Relaxed structures from a DFT study of these cases:
- H2 adsorbed on amorphous HfO2 with 6.7 OH per nm², carrying the product of Ru(dmbd)(CO)3 → Ru(dmbd)(CO)2* + CO
- the reaction Ru(dmbd)(CO)2* + H2 → Ru(dmbd)(CO)2(H2) (which leaves the surface) on amorphous HfO2 with 6.7 OH per nm², carrying the product of Ru(dmbd)(CO)3 → Ru(dmbd)(CO)2* + CO
- the reaction Ru(dmbd)(CO)2* + H2 → RuH(CO)2(dmbd·H)* (and then RuC8H12O2 leaves to the gas) on amorphous HfO2 with 6.7 OH per nm², carrying the product of Ru(dmbd)(CO)3 → Ru(dmbd)(CO)2* + CO
- the reaction Ru(dmbd)(CO)2* + H2 → Ru(dmbd)(CO)(H2)* + CO on amorphous HfO2 with 6.7 OH per nm², carrying the product of Ru(dmbd)(CO)3 → Ru(dmbd)(CO)2* + CO

They can include metastable forms and reference structures, such as a clean host or a free molecule. Learned potentials proposed many of the starting structures, and made any amorphous part.

A slab (C8H26Hf28O65Ru), relaxed in r2SCAN+rVV10 with the first 49 atoms held:
128
Lattice="11.0452 0 0 -0.3012 10.8186 0 0 0 30" pbc="T T F"
H 3.936 6.808 6
O 4.146 7.474 6.655
H 0.503 1.544 7.021
H 2.618 3.776 7.006
O 1.034 0.885 7.479
O 1.971 3.436 7.627
H 6.892 8.544 7.691
O 1.544 9.102 7.87
O 9.528 8.735 8.066
Hf 3.057 7.979 8.209
H 4.377 10.627 8.22
O 2.018 6.307 8.3
O 4.565 9.685 8.312
O 6.901 8.256 8.61
Hf -0.088 9.996 8.558
O 10.165 4.413 8.75
Hf 2.333 1.742 8.914
O 4.261 1.958 8.916
Hf 1.026 4.792 8.981
H 6.879 6.044 8.958
O 9.872 0.572 9.287
O 6.962 5.309 9.578
O 7.57 2.533 9.751
Hf 8.725 8.243 9.782
O 1.72 0.124 9.932
Hf 5.617 9.168 10.042
O 1.548 3.061 10.13
Hf 8.717 4.309 10.109
O 3.958 7.954 10.117
Hf 5.618 2.347 10.356
O 9.403 6.454 10.39
O 10.53 9.066 10.431
O 5.564 0.263 10.567
Hf 8.797 1.012 10.78
O 7.66 9.826 10.836
O 0.983 5.385 10.872
O 5.046 4.194 10.951
O 6.887 7.56 10.973
O 9.74 2.813 11.216
Hf 6.206 5.764 11.69
O 1.466 8.172 11.661
Hf 0.732 10.249 11.7
Hf -0.152 6.857 11.828
Hf 0.517 3.438 11.92
O 7.726 4.499 11.956
O 4.279 2.08 12.061
O 6.846 1.814 12.203
Hf 3.387 7.977 12.179
O 5.192 9.052 12.168
O 9.989 0.158 12.228
O 1.001 1.485 12.333
O 4.177 6.113 12.333
O 2.808 10.173 12.549
Hf 5.166 0.296 12.635
O 10.292 5.04 12.589
Hf 4.025 3.997 12.77
O 9.397 8.099 12.794
Hf 7.379 8.716 12.762
O 2.082 3.898 13.164
O 6.734 6.892 13.474
Hf 7.477 3.123 13.609
O 5.771 4.242 13.613
O 6.679 10.462 13.552
O 0.464 9.893 13.718
O 0.377 6.875 13.918
Hf 10.794 1.058 13.961
O 8.848 1.693 14.191
O -0.088 3.148 14.216
O 3.013 8.111 14.243
O 4.425 0.182 14.524
Hf 10.205 5.148 14.573
O 8.269 4.67 14.813
Hf 10.153 8.583 14.755
Hf 2.249 10.084 14.751
O 7.942 8.767 14.864
H 5.793 4.834 14.953
O 3.194 5.229 15.033
O 1.567 1.231 15.064
Hf 7.954 0.153 15.211
O 6.594 1.895 15.173
Hf 1.84 3.326 15.152
O 3.887 2.885 15.253
O 9.661 10.514 15.322
Hf 7.389 6.696 15.375
Hf 1.909 6.808 15.372
O 9.426 6.815 15.594
O 0.724 5.046 15.809
O 5.873 5.279 15.871
O 0.99 8.627 15.86
Hf 4.891 1.367 16.068
H 9.102 2.195 16.441
O 3.12 10.679 16.694
O 6.144 10.67 16.736
Hf 4.142 4.705 16.818
O 6.506 7.697 16.882
H 5.98 9.711 16.872
O 2.318 3.59 17.235
H 7.375 3.683 17.208
O 2.89 6.464 17.19
C 9.259 1.732 17.415
H 10.286 1.4 17.55
H 5.922 7.195 17.473
H 2.559 10.656 17.475
O 4.934 2.806 17.626
H 1.632 4.162 17.599
O 9.455 8.627 17.887
H 3.073 6.933 18.008
C 8.678 9.475 17.969
C 7.862 3.705 18.182
H 8.607 4.51 18.153
Ru 8.025 0.201 18.429
H 1.258 9.049 18.361
C 8.572 2.425 18.483
H 5.313 2.784 18.506
O 4.864 5.593 18.486
H 7.135 3.973 18.948
H 5.634 5.314 18.983
H 1.529 9.213 19.038
H 10.462 0.7 19.456
C 6.563 10.137 19.622
C 8.637 1.862 19.775
C 9.465 0.682 19.889
O 5.837 9.585 20.324
H 6.945 2.86 20.712
H 9.423 0.15 20.834
C 7.908 2.415 20.963
H 8.513 3.188 21.447
H 7.734 1.629 21.698

A slab (C8H26Hf28O65Ru), relaxed in r2SCAN+rVV10 with the first 49 atoms held:
128
Lattice="11.0452 0 0 -0.3012 10.8186 0 0 0 30" pbc="T T F"
H 3.936 6.808 6
O 4.146 7.474 6.655
H 0.503 1.544 7.021
H 2.618 3.776 7.006
O 1.034 0.885 7.479
O 1.971 3.436 7.627
H 6.892 8.544 7.691
O 1.544 9.102 7.87
O 9.528 8.735 8.066
Hf 3.057 7.979 8.209
H 4.377 10.627 8.22
O 2.018 6.307 8.3
O 4.565 9.685 8.312
O 6.901 8.256 8.61
Hf -0.088 9.996 8.558
O 10.165 4.413 8.75
Hf 2.333 1.742 8.914
O 4.261 1.958 8.916
Hf 1.026 4.792 8.981
H 6.879 6.044 8.958
O 9.872 0.572 9.287
O 6.962 5.309 9.578
O 7.57 2.533 9.751
Hf 8.725 8.243 9.782
O 1.72 0.124 9.932
Hf 5.617 9.168 10.042
O 1.548 3.061 10.13
Hf 8.717 4.309 10.109
O 3.958 7.954 10.117
Hf 5.618 2.347 10.356
O 9.403 6.454 10.39
O 10.53 9.066 10.431
O 5.564 0.263 10.567
Hf 8.797 1.012 10.78
O 7.66 9.826 10.836
O 0.983 5.385 10.872
O 5.046 4.194 10.951
O 6.887 7.56 10.973
O 9.74 2.813 11.216
Hf 6.206 5.764 11.69
O 1.466 8.172 11.661
Hf 0.732 10.249 11.7
Hf -0.152 6.857 11.828
Hf 0.517 3.438 11.92
O 7.726 4.499 11.956
O 4.279 2.08 12.061
O 6.846 1.814 12.203
Hf 3.387 7.977 12.179
O 5.192 9.052 12.168
O 9.99 0.159 12.227
O 1.003 1.486 12.334
O 4.178 6.114 12.334
O 2.806 10.175 12.55
Hf 5.167 0.295 12.635
O 10.291 5.041 12.59
Hf 4.028 3.993 12.778
O 9.398 8.1 12.796
Hf 7.38 8.716 12.762
O 2.081 3.909 13.161
O 6.737 6.894 13.475
Hf 7.48 3.126 13.604
O 5.779 4.254 13.61
O 6.682 10.464 13.55
O 0.462 9.896 13.718
O 0.378 6.876 13.919
Hf 10.793 1.059 13.959
O 8.849 1.696 14.192
O -0.086 3.149 14.212
O 3.014 8.112 14.244
O 4.433 0.16 14.529
Hf 10.206 5.149 14.573
O 8.271 4.671 14.815
Hf 10.153 8.586 14.757
Hf 2.247 10.081 14.752
H 5.798 4.837 14.947
O 7.942 8.77 14.866
O 3.195 5.237 15.033
O 1.565 1.234 15.065
Hf 1.84 3.325 15.142
Hf 7.953 0.155 15.21
O 6.591 1.901 15.164
O 3.891 2.887 15.2
O 9.659 10.518 15.321
Hf 7.392 6.697 15.376
Hf 1.906 6.813 15.373
O 9.429 6.817 15.595
O 0.727 5.043 15.809
O 5.876 5.279 15.869
O 0.993 8.632 15.856
Hf 4.885 1.377 16.049
H 9.086 2.212 16.442
O 3.103 10.703 16.701
O 6.139 10.683 16.736
Hf 4.143 4.717 16.81
O 6.515 7.692 16.89
H 5.969 9.727 16.872
O 2.326 3.583 17.226
H 7.365 3.679 17.215
O 2.887 6.464 17.193
C 9.25 1.746 17.413
H 2.501 10.747 17.449
H 10.278 1.416 17.541
H 5.93 7.193 17.48
O 4.925 2.811 17.606
H 1.636 4.16 17.577
O 9.498 8.658 17.857
C 8.703 9.489 17.945
H 3.078 6.929 18.012
C 7.831 3.695 18.199
H 8.559 4.517 18.202
Ru 8.033 0.198 18.423
C 8.564 2.426 18.489
H 5.079 2.736 18.549
O 4.858 5.594 18.488
H 7.079 3.924 18.952
H 5.644 5.302 18.951
H 10.47 0.706 19.443
C 6.591 10.106 19.611
C 8.64 1.856 19.777
C 9.475 0.68 19.88
H 4.685 1.29 20.331
O 5.874 9.54 20.312
H 4.126 1.781 20.352
H 6.956 2.852 20.728
H 9.44 0.143 20.823
C 7.917 2.401 20.972
H 8.528 3.168 21.46
H 7.744 1.61 21.702

A slab (C8H24Hf28O65Ru), relaxed in r2SCAN+rVV10 with the first 49 atoms held:
126
Lattice="11.0452 0 0 -0.3012 10.8186 0 0 0 30" pbc="T T F"
H 3.936 6.808 6
O 4.146 7.474 6.655
H 0.503 1.544 7.021
H 2.618 3.776 7.006
O 1.034 0.885 7.479
O 1.971 3.436 7.627
H 6.892 8.544 7.691
O 1.544 9.102 7.87
O 9.528 8.735 8.066
Hf 3.057 7.979 8.209
H 4.377 10.627 8.22
O 2.018 6.307 8.3
O 4.565 9.685 8.312
O 6.901 8.256 8.61
Hf -0.088 9.996 8.558
O 10.165 4.413 8.75
Hf 2.333 1.742 8.914
O 4.261 1.958 8.916
Hf 1.026 4.792 8.981
H 6.879 6.044 8.958
O 9.872 0.572 9.287
O 6.962 5.309 9.578
O 7.57 2.533 9.751
Hf 8.725 8.243 9.782
O 1.72 0.124 9.932
Hf 5.617 9.168 10.042
O 1.548 3.061 10.13
Hf 8.717 4.309 10.109
O 3.958 7.954 10.117
Hf 5.618 2.347 10.356
O 9.403 6.454 10.39
O 10.53 9.066 10.431
O 5.564 0.263 10.567
Hf 8.797 1.012 10.78
O 7.66 9.826 10.836
O 0.983 5.385 10.872
O 5.046 4.194 10.951
O 6.887 7.56 10.973
O 9.74 2.813 11.216
Hf 6.206 5.764 11.69
O 1.466 8.172 11.661
Hf 0.732 10.249 11.7
Hf -0.152 6.857 11.828
Hf 0.517 3.438 11.92
O 7.726 4.499 11.956
O 4.279 2.08 12.061
O 6.846 1.814 12.203
Hf 3.387 7.977 12.179
O 5.192 9.052 12.168
O 9.965 0.163 12.253
O 0.987 1.479 12.337
O 4.175 6.113 12.331
O 2.798 10.176 12.547
Hf 5.151 0.299 12.633
O 10.294 5.04 12.59
Hf 7.382 8.696 12.748
Hf 4.03 4.001 12.773
O 9.404 8.092 12.795
O 2.089 3.882 13.158
O 6.734 6.884 13.471
O 6.687 10.459 13.495
Hf 7.485 3.125 13.607
O 5.779 4.244 13.609
O 0.452 9.902 13.728
O 0.387 6.875 13.919
Hf 10.787 1.063 13.978
O 8.858 1.718 14.247
O -0.071 3.156 14.216
O 3.017 8.113 14.242
O 4.423 0.169 14.527
Hf 10.224 5.155 14.573
O 8.286 4.688 14.812
Hf 10.154 8.595 14.761
O 7.94 8.762 14.841
Hf 2.248 10.086 14.758
H 5.81 4.84 14.938
O 3.206 5.209 15.018
Hf 7.914 0.124 15.148
O 1.567 1.225 15.074
O 6.579 1.877 15.118
Hf 1.866 3.322 15.153
O 3.904 2.861 15.27
Hf 7.414 6.69 15.381
Hf 1.927 6.806 15.373
O 9.633 10.525 15.376
O 9.455 6.833 15.623
O 0.748 5.05 15.811
O 5.893 5.28 15.858
O 0.992 8.623 15.863
Hf 4.931 1.331 16.089
O 3.125 10.669 16.704
O 6.224 10.69 16.693
Hf 4.179 4.679 16.802
O 6.599 7.63 16.945
H 10.626 1.721 16.985
H 9.045 2.537 16.965
H 6.127 9.763 16.986
H 10.514 3.488 17.101
O 2.348 3.579 17.242
O 2.934 6.453 17.175
C 10.044 2.544 17.403
H 6.006 7.127 17.524
H 2.562 10.668 17.482
O 5.017 2.81 17.608
H 1.684 4.157 17.634
H 3.149 6.916 17.989
H 7.605 3.578 18.078
O 8.86 9.491 18.097
H 5.188 2.679 18.545
O 4.885 5.56 18.486
H 8.416 4.996 18.75
C 10.039 2.465 18.894
C 8.727 10.349 18.851
H 0.6 1.062 19
C 7.996 4.014 18.998
H 5.637 5.195 18.955
C 10.975 1.671 19.593
C 9.042 3.176 19.668
H 7.171 4.175 19.694
O 5.858 1.046 19.888
C 7.008 0.955 20.012
Ru 8.876 1.02 20.003
H 0.311 1.963 20.566
C 9.032 2.99 21.062
H 9.944 2.848 21.629
H 8.202 3.405 21.62

A slab (C8H26Hf28O65Ru), relaxed in r2SCAN+rVV10 with the first 49 atoms held:
128
Lattice="11.0452 0 0 -0.3012 10.8186 0 0 0 30" pbc="T T F"
H 3.936 6.808 6
O 4.146 7.474 6.655
H 0.503 1.544 7.021
H 2.618 3.776 7.006
O 1.034 0.885 7.479
O 1.971 3.436 7.627
H 6.892 8.544 7.691
O 1.544 9.102 7.87
O 9.528 8.735 8.066
Hf 3.057 7.979 8.209
H 4.377 10.627 8.22
O 2.018 6.307 8.3
O 4.565 9.685 8.312
O 6.901 8.256 8.61
Hf -0.088 9.996 8.558
O 10.165 4.413 8.75
Hf 2.333 1.742 8.914
O 4.261 1.958 8.916
Hf 1.026 4.792 8.981
H 6.879 6.044 8.958
O 9.872 0.572 9.287
O 6.962 5.309 9.578
O 7.57 2.533 9.751
Hf 8.725 8.243 9.782
O 1.72 0.124 9.932
Hf 5.617 9.168 10.042
O 1.548 3.061 10.13
Hf 8.717 4.309 10.109
O 3.958 7.954 10.117
Hf 5.618 2.347 10.356
O 9.403 6.454 10.39
O 10.53 9.066 10.431
O 5.564 0.263 10.567
Hf 8.797 1.012 10.78
O 7.66 9.826 10.836
O 0.983 5.385 10.872
O 5.046 4.194 10.951
O 6.887 7.56 10.973
O 9.74 2.813 11.216
Hf 6.206 5.764 11.69
O 1.466 8.172 11.661
Hf 0.732 10.249 11.7
Hf -0.152 6.857 11.828
Hf 0.517 3.438 11.92
O 7.726 4.499 11.956
O 4.279 2.08 12.061
O 6.846 1.814 12.203
Hf 3.387 7.977 12.179
O 5.192 9.052 12.168
O 9.96 0.162 12.261
O 0.98 1.479 12.34
O 4.172 6.113 12.328
O 2.798 10.177 12.549
Hf 5.151 0.3 12.637
O 10.298 5.036 12.596
Hf 7.384 8.697 12.743
Hf 4.024 4.005 12.765
O 9.409 8.09 12.79
O 2.087 3.866 13.162
O 6.736 6.885 13.466
O 6.689 10.458 13.486
Hf 7.48 3.125 13.607
O 5.771 4.242 13.606
O 0.454 9.905 13.729
O 0.394 6.868 13.919
Hf 10.793 1.063 13.99
O -0.071 3.155 14.24
O 3.02 8.111 14.242
O 8.862 1.725 14.252
O 4.427 0.167 14.531
Hf 10.228 5.152 14.582
O 8.285 4.693 14.812
Hf 10.163 8.594 14.751
O 7.944 8.764 14.833
Hf 2.252 10.09 14.764
H 5.791 4.881 14.909
O 3.198 5.193 15.012
Hf 7.915 0.13 15.136
O 1.572 1.225 15.074
O 6.565 1.866 15.091
Hf 1.867 3.331 15.169
O 3.899 2.854 15.314
Hf 7.421 6.702 15.378
Hf 1.936 6.802 15.376
O 9.632 10.517 15.392
O 9.463 6.839 15.621
O 0.742 5.049 15.834
O 5.877 5.325 15.828
O 0.993 8.619 15.861
Hf 4.936 1.327 16.103
O 3.13 10.671 16.708
O 6.25 10.699 16.696
Hf 4.2 4.67 16.804
O 6.651 7.645 16.964
H 6.146 9.784 17.017
H 8.138 2.599 17.054
H 9.898 2.595 17.103
O 2.974 6.467 17.16
O 2.363 3.586 17.255
H 7.824 4.654 17.536
H 6.064 7.14 17.547
H 2.571 10.675 17.489
H 9.036 1.132 17.559
C 8.999 2.222 17.61
O 5.115 2.834 17.591
H 1.702 4.16 17.658
H 3.185 6.922 17.979
H 9.283 5.496 18.069
H 5.666 2.861 18.387
C 8.345 5.042 18.414
O 4.92 5.542 18.481
H 7.741 5.845 18.839
C 9.025 2.661 19.044
H 5.529 5.095 19.072
C 8.618 3.962 19.414
O 5.783 0.124 19.625
H 9.5 0.705 19.808
C 6.394 1.043 19.954
C 9.344 1.739 20.09
Ru 7.328 2.507 20.521
C 8.858 4.372 20.845
H 9.947 2.061 20.932
C 5.695 3.362 20.97
H 8.498 5.38 21.034
H 9.906 4.273 21.147
O 4.694 3.804 21.321
H 8.356 3.726 21.65
H 7.256 1.675 21.893

A slab (C8H26Hf28O65Ru), relaxed in r2SCAN+rVV10 with the first 49 atoms held:
128
Lattice="11.0452 0 0 -0.3012 10.8186 0 0 0 30" pbc="T T F"
H 3.936 6.808 6
O 4.146 7.474 6.655
H 0.503 1.544 7.021
H 2.618 3.776 7.006
O 1.034 0.885 7.479
O 1.971 3.436 7.627
H 6.892 8.544 7.691
O 1.544 9.102 7.87
O 9.528 8.735 8.066
Hf 3.057 7.979 8.209
H 4.377 10.627 8.22
O 2.018 6.307 8.3
O 4.565 9.685 8.312
O 6.901 8.256 8.61
Hf -0.088 9.996 8.558
O 10.165 4.413 8.75
Hf 2.333 1.742 8.914
O 4.261 1.958 8.916
Hf 1.026 4.792 8.981
H 6.879 6.044 8.958
O 9.872 0.572 9.287
O 6.962 5.309 9.578
O 7.57 2.533 9.751
Hf 8.725 8.243 9.782
O 1.72 0.124 9.932
Hf 5.617 9.168 10.042
O 1.548 3.061 10.13
Hf 8.717 4.309 10.109
O 3.958 7.954 10.117
Hf 5.618 2.347 10.356
O 9.403 6.454 10.39
O 10.53 9.066 10.431
O 5.564 0.263 10.567
Hf 8.797 1.012 10.78
O 7.66 9.826 10.836
O 0.983 5.385 10.872
O 5.046 4.194 10.951
O 6.887 7.56 10.973
O 9.74 2.813 11.216
Hf 6.206 5.764 11.69
O 1.466 8.172 11.661
Hf 0.732 10.249 11.7
Hf -0.152 6.857 11.828
Hf 0.517 3.438 11.92
O 7.726 4.499 11.956
O 4.279 2.08 12.061
O 6.846 1.814 12.203
Hf 3.387 7.977 12.179
O 5.192 9.052 12.168
O 9.989 0.159 12.228
O 1.002 1.486 12.334
O 4.178 6.114 12.334
O 2.806 10.175 12.55
Hf 5.167 0.295 12.635
O 10.291 5.041 12.59
Hf 4.028 3.994 12.776
O 9.398 8.1 12.795
Hf 7.38 8.717 12.762
O 2.081 3.907 13.161
O 6.736 6.893 13.474
Hf 7.48 3.125 13.604
O 5.778 4.251 13.61
O 6.681 10.464 13.551
O 0.462 9.896 13.718
O 0.378 6.876 13.919
Hf 10.793 1.058 13.96
O 8.848 1.695 14.193
O -0.087 3.148 14.213
O 3.013 8.112 14.244
O 4.431 0.163 14.528
Hf 10.206 5.149 14.573
O 8.271 4.67 14.814
Hf 10.153 8.585 14.758
Hf 2.247 10.081 14.753
H 5.798 4.834 14.95
O 7.942 8.769 14.866
O 3.194 5.237 15.032
O 1.565 1.234 15.066
Hf 1.84 3.326 15.143
Hf 7.953 0.154 15.211
O 6.593 1.901 15.165
O 3.891 2.888 15.208
O 9.66 10.516 15.322
Hf 7.391 6.696 15.375
Hf 1.906 6.813 15.374
O 9.428 6.816 15.593
O 0.726 5.044 15.81
O 5.877 5.277 15.87
O 0.992 8.632 15.857
Hf 4.886 1.377 16.05
H 9.09 2.201 16.442
O 3.108 10.701 16.7
O 6.137 10.68 16.734
Hf 4.142 4.714 16.81
O 6.507 7.694 16.884
H 5.966 9.723 16.869
O 2.324 3.584 17.227
H 7.371 3.671 17.21
O 2.89 6.464 17.192
C 9.251 1.734 17.414
H 10.278 1.401 17.544
H 5.925 7.194 17.476
H 2.515 10.748 17.454
O 4.925 2.81 17.608
H 1.634 4.159 17.579
O 9.454 8.621 17.868
H 3.08 6.928 18.012
C 8.677 9.469 17.951
C 7.835 3.687 18.195
H 8.564 4.508 18.199
Ru 8.025 0.192 18.424
C 8.565 2.417 18.488
H 5.097 2.739 18.548
O 4.857 5.588 18.49
H 7.082 3.919 18.946
H 5.643 5.297 18.955
H 10.463 0.69 19.442
C 6.574 10.111 19.614
C 8.638 1.848 19.777
C 9.469 0.669 19.881
H 4.66 1.307 20.342
H 4.114 1.813 20.331
O 5.851 9.55 20.312
H 6.955 2.847 20.723
H 9.433 0.133 20.825
C 7.915 2.395 20.971
H 8.526 3.162 21.458
H 7.74 1.606 21.702

A slab (C8H26Hf28O65Ru), relaxed in r2SCAN+rVV10 with the first 49 atoms held:
128
Lattice="11.0452 0 0 -0.3012 10.8186 0 0 0 30" pbc="T T F"
H 3.936 6.808 6
O 4.146 7.474 6.655
H 0.503 1.544 7.021
H 2.618 3.776 7.006
O 1.034 0.885 7.479
O 1.971 3.436 7.627
H 6.892 8.544 7.691
O 1.544 9.102 7.87
O 9.528 8.735 8.066
Hf 3.057 7.979 8.209
H 4.377 10.627 8.22
O 2.018 6.307 8.3
O 4.565 9.685 8.312
O 6.901 8.256 8.61
Hf -0.088 9.996 8.558
O 10.165 4.413 8.75
Hf 2.333 1.742 8.914
O 4.261 1.958 8.916
Hf 1.026 4.792 8.981
H 6.879 6.044 8.958
O 9.872 0.572 9.287
O 6.962 5.309 9.578
O 7.57 2.533 9.751
Hf 8.725 8.243 9.782
O 1.72 0.124 9.932
Hf 5.617 9.168 10.042
O 1.548 3.061 10.13
Hf 8.717 4.309 10.109
O 3.958 7.954 10.117
Hf 5.618 2.347 10.356
O 9.403 6.454 10.39
O 10.53 9.066 10.431
O 5.564 0.263 10.567
Hf 8.797 1.012 10.78
O 7.66 9.826 10.836
O 0.983 5.385 10.872
O 5.046 4.194 10.951
O 6.887 7.56 10.973
O 9.74 2.813 11.216
Hf 6.206 5.764 11.69
O 1.466 8.172 11.661
Hf 0.732 10.249 11.7
Hf -0.152 6.857 11.828
Hf 0.517 3.438 11.92
O 7.726 4.499 11.956
O 4.279 2.08 12.061
O 6.846 1.814 12.203
Hf 3.387 7.977 12.179
O 5.192 9.052 12.168
O 9.988 0.158 12.228
O 1.001 1.485 12.334
O 4.177 6.113 12.333
O 2.808 10.173 12.549
Hf 5.166 0.295 12.636
O 10.292 5.04 12.59
Hf 4.026 3.997 12.771
O 9.398 8.099 12.794
Hf 7.38 8.717 12.761
O 2.082 3.897 13.163
O 6.735 6.892 13.473
Hf 7.477 3.123 13.608
O 5.771 4.243 13.614
O 6.68 10.463 13.55
O 0.463 9.895 13.718
O 0.378 6.874 13.919
Hf 10.794 1.058 13.961
O 8.849 1.695 14.193
O -0.087 3.148 14.216
O 3.014 8.11 14.244
O 4.428 0.174 14.527
Hf 10.205 5.149 14.573
O 8.269 4.672 14.811
Hf 10.155 8.583 14.755
Hf 2.247 10.082 14.753
O 7.942 8.768 14.863
H 5.794 4.837 14.951
O 3.192 5.226 15.033
O 1.566 1.232 15.066
Hf 7.954 0.152 15.21
O 6.594 1.895 15.172
O 3.888 2.883 15.249
Hf 1.84 3.327 15.15
O 9.661 10.514 15.324
Hf 7.389 6.698 15.374
Hf 1.908 6.811 15.374
O 9.427 6.817 15.596
O 0.724 5.045 15.811
O 5.873 5.282 15.869
O 0.991 8.628 15.856
Hf 4.891 1.364 16.065
H 9.121 2.179 16.444
O 3.11 10.687 16.698
O 6.141 10.664 16.728
Hf 4.144 4.704 16.815
O 6.502 7.702 16.879
H 5.981 9.704 16.864
O 2.317 3.589 17.238
H 7.379 3.671 17.178
O 2.895 6.462 17.189
C 9.261 1.723 17.425
H 5.92 7.2 17.471
H 2.528 10.726 17.461
H 10.284 1.386 17.575
O 4.933 2.805 17.623
H 1.63 4.168 17.593
O 9.442 8.626 17.917
H 3.085 6.925 18.008
C 8.664 9.473 17.989
H 8.609 4.505 18.119
C 7.859 3.704 18.155
Ru 8.007 0.204 18.433
C 8.562 2.426 18.477
H 5.274 2.77 18.518
O 4.858 5.589 18.489
H 7.128 3.985 18.911
H 2.562 1.711 19.027
H 5.624 5.307 18.99
H 10.431 0.702 19.491
H 2.637 1.19 19.556
C 6.528 10.15 19.616
C 8.606 1.872 19.774
C 9.428 0.69 19.909
O 5.788 9.606 20.31
H 6.904 2.884 20.677
H 9.37 0.166 20.858
C 7.86 2.437 20.947
H 8.461 3.21 21.436
H 7.671 1.657 21.684

A slab (C8H24Hf28O65Ru), relaxed in r2SCAN+rVV10 with the first 49 atoms held:
126
Lattice="11.0452 0 0 -0.3012 10.8186 0 0 0 30" pbc="T T F"
H 3.936 6.808 6
O 4.146 7.474 6.655
H 0.503 1.544 7.021
H 2.618 3.776 7.006
O 1.034 0.885 7.479
O 1.971 3.436 7.627
H 6.892 8.544 7.691
O 1.544 9.102 7.87
O 9.528 8.735 8.066
Hf 3.057 7.979 8.209
H 4.377 10.627 8.22
O 2.018 6.307 8.3
O 4.565 9.685 8.312
O 6.901 8.256 8.61
Hf -0.088 9.996 8.558
O 10.165 4.413 8.75
Hf 2.333 1.742 8.914
O 4.261 1.958 8.916
Hf 1.026 4.792 8.981
H 6.879 6.044 8.958
O 9.872 0.572 9.287
O 6.962 5.309 9.578
O 7.57 2.533 9.751
Hf 8.725 8.243 9.782
O 1.72 0.124 9.932
Hf 5.617 9.168 10.042
O 1.548 3.061 10.13
Hf 8.717 4.309 10.109
O 3.958 7.954 10.117
Hf 5.618 2.347 10.356
O 9.403 6.454 10.39
O 10.53 9.066 10.431
O 5.564 0.263 10.567
Hf 8.797 1.012 10.78
O 7.66 9.826 10.836
O 0.983 5.385 10.872
O 5.046 4.194 10.951
O 6.887 7.56 10.973
O 9.74 2.813 11.216
Hf 6.206 5.764 11.69
O 1.466 8.172 11.661
Hf 0.732 10.249 11.7
Hf -0.152 6.857 11.828
Hf 0.517 3.438 11.92
O 7.726 4.499 11.956
O 4.279 2.08 12.061
O 6.846 1.814 12.203
Hf 3.387 7.977 12.179
O 5.192 9.052 12.168
O 9.989 0.158 12.228
O 1.001 1.485 12.333
O 4.177 6.113 12.333
O 2.808 10.174 12.55
Hf 5.166 0.295 12.636
O 10.292 5.04 12.589
Hf 4.025 3.997 12.77
O 9.398 8.099 12.795
Hf 7.379 8.716 12.762
O 2.082 3.898 13.163
O 6.735 6.892 13.474
Hf 7.477 3.123 13.608
O 5.771 4.243 13.613
O 6.681 10.463 13.55
O 0.463 9.895 13.718
O 0.378 6.874 13.918
Hf 10.794 1.058 13.96
O 8.848 1.694 14.191
O -0.087 3.148 14.216
O 3.015 8.11 14.243
O 4.43 0.171 14.528
Hf 10.205 5.149 14.573
O 8.269 4.671 14.812
Hf 10.155 8.583 14.756
Hf 2.248 10.082 14.752
O 7.942 8.768 14.864
H 5.793 4.837 14.951
O 3.193 5.226 15.033
O 1.566 1.231 15.065
Hf 7.954 0.152 15.21
O 6.593 1.895 15.17
O 3.887 2.882 15.249
Hf 1.84 3.327 15.151
O 9.66 10.514 15.322
Hf 7.39 6.697 15.375
Hf 1.909 6.81 15.374
O 9.428 6.816 15.596
O 0.725 5.045 15.81
O 5.873 5.282 15.869
O 0.993 8.629 15.856
Hf 4.891 1.367 16.065
H 9.109 2.194 16.436
O 3.109 10.689 16.7
O 6.145 10.671 16.736
Hf 4.144 4.704 16.816
O 6.508 7.697 16.884
H 5.984 9.712 16.875
O 2.321 3.586 17.234
H 7.377 3.687 17.193
O 2.895 6.462 17.189
C 9.262 1.736 17.413
H 5.926 7.195 17.475
H 2.518 10.723 17.457
H 10.288 1.403 17.552
O 4.939 2.805 17.624
H 1.636 4.157 17.601
O 9.457 8.635 17.902
H 3.087 6.926 18.008
C 8.679 9.482 17.979
H 8.616 4.516 18.127
C 7.867 3.715 18.166
Ru 8.024 0.211 18.43
C 8.573 2.435 18.475
H 5.35 2.787 18.489
O 4.861 5.593 18.487
H 7.144 3.994 18.932
H 5.621 5.31 18.997
H 10.459 0.714 19.464
C 6.561 10.153 19.627
C 8.632 1.878 19.77
C 9.46 0.698 19.893
O 5.835 9.602 20.33
H 6.937 2.88 20.696
H 9.414 0.171 20.84
C 7.9 2.437 20.953
H 8.503 3.214 21.435
H 7.725 1.656 21.692
